Relaxed structures: PtAl4Si

In PtAl4Si, one Si atom in 4 was replaced by Cu, Ga or Bi. All runs used one cell of 24 atoms, in which the atoms and the lattice relaxed.

Cu substituting for Si in PtAl4Si (P4/mmm), 1 in 4, relaxed in r2SCAN:
{"group": "I4/mmm", "cell": {"a": 8.37, "c": 11.75}, "sites": [["Al", "16n", 0, 0.2409, 0.3744], ["Al", "16n", 0, 0.2521, 0.1326], ["Cu", "2b", 0, 0, 0.5], ["Pt", "8f", 0.25, 0.25, 0.25], ["Si", "2a", 0, 0, 0], ["Si", "4c", 0, 0.5, 0]]}

Cu substituting for Si in PtAl4Si (P4/mmm), 1 in 4, relaxed in PBEsol:
{"group": "I4/mmm", "cell": {"a": 8.376, "c": 11.694}, "sites": [["Al", "16n", 0, 0.2411, 0.3745], ["Al", "16n", 0, 0.2521, 0.1319], ["Cu", "2b", 0, 0, 0.5], ["Pt", "8f", 0.25, 0.25, 0.25], ["Si", "2a", 0, 0, 0], ["Si", "4c", 0, 0.5, 0]]}

Cu substituting for Si in PtAl4Si (P4/mmm), 1 in 4, relaxed in HSE06:
{"group": "I4/mmm", "cell": {"a": 8.374, "c": 11.761}, "sites": [["Al", "16n", 0, 0.2419, 0.3739], ["Al", "16n", 0, 0.2519, 0.133], ["Cu", "2b", 0, 0, 0.5], ["Pt", "8f", 0.25, 0.25, 0.25], ["Si", "2a", 0, 0, 0], ["Si", "4c", 0, 0.5, 0]]}

Ga substituting for Si in PtAl4Si (P4/mmm), 1 in 4, relaxed in r2SCAN:
{"group": "I4/mmm", "cell": {"a": 8.465, "c": 11.69}, "sites": [["Al", "16n", 0, 0.2498, 0.369], ["Al", "16n", 0, 0.25, 0.1312], ["Ga", "2b", 0, 0, 0.5], ["Pt", "8f", 0.25, 0.25, 0.25], ["Si", "2a", 0, 0, 0], ["Si", "4c", 0, 0.5, 0]]}

Ga substituting for Si in PtAl4Si (P4/mmm), 1 in 4, relaxed in PBEsol:
{"group": "I4/mmm", "cell": {"a": 8.495, "c": 11.569}, "sites": [["Al", "16n", 0, 0.2498, 0.1301], ["Al", "16n", 0, 0.2503, 0.3697], ["Ga", "2b", 0, 0, 0.5], ["Pt", "8f", 0.25, 0.25, 0.25], ["Si", "2a", 0, 0, 0], ["Si", "4c", 0, 0.5, 0]]}

Ga substituting for Si in PtAl4Si (P4/mmm), 1 in 4, relaxed in HSE06:
{"group": "I4/mmm", "cell": {"a": 8.45, "c": 11.753}, "sites": [["Al", "16n", 0, 0.2499, 0.1319], ["Al", "16n", 0, 0.25, 0.3682], ["Ga", "2b", 0, 0, 0.5], ["Pt", "8f", 0.25, 0.25, 0.25], ["Si", "2a", 0, 0, 0], ["Si", "4c", 0, 0.5, 0]]}

Bi substituting for Si in PtAl4Si (P4/mmm), 1 in 4, relaxed in r2SCAN:
{"group": "I4/mmm", "cell": {"a": 8.614, "c": 11.735}, "sites": [["Al", "16n", 0, 0.2456, 0.1275], ["Al", "16n", 0, 0.2687, 0.3595], ["Bi", "2b", 0, 0, 0.5], ["Pt", "8f", 0.25, 0.25, 0.25], ["Si", "2a", 0, 0, 0], ["Si", "4c", 0, 0.5, 0]]}

Bi substituting for Si in PtAl4Si (P4/mmm), 1 in 4, relaxed in PBEsol:
{"group": "I4/mmm", "cell": {"a": 8.615, "c": 11.703}, "sites": [["Al", "16n", 0, 0.2456, 0.127], ["Al", "16n", 0, 0.2696, 0.36], ["Bi", "2b", 0, 0, 0.5], ["Pt", "8f", 0.25, 0.25, 0.25], ["Si", "2a", 0, 0, 0], ["Si", "4c", 0, 0.5, 0]]}

Bi substituting for Si in PtAl4Si (P4/mmm), 1 in 4, relaxed in HSE06:
{"group": "I4/mmm", "cell": {"a": 8.613, "c": 11.725}, "sites": [["Al", "16n", 0, 0.2454, 0.1277], ["Al", "16n", 0, 0.2682, 0.3592], ["Bi", "2b", 0, 0, 0.5], ["Pt", "8f", 0.25, 0.25, 0.25], ["Si", "2a", 0, 0, 0], ["Si", "4c", 0, 0.5, 0]]}
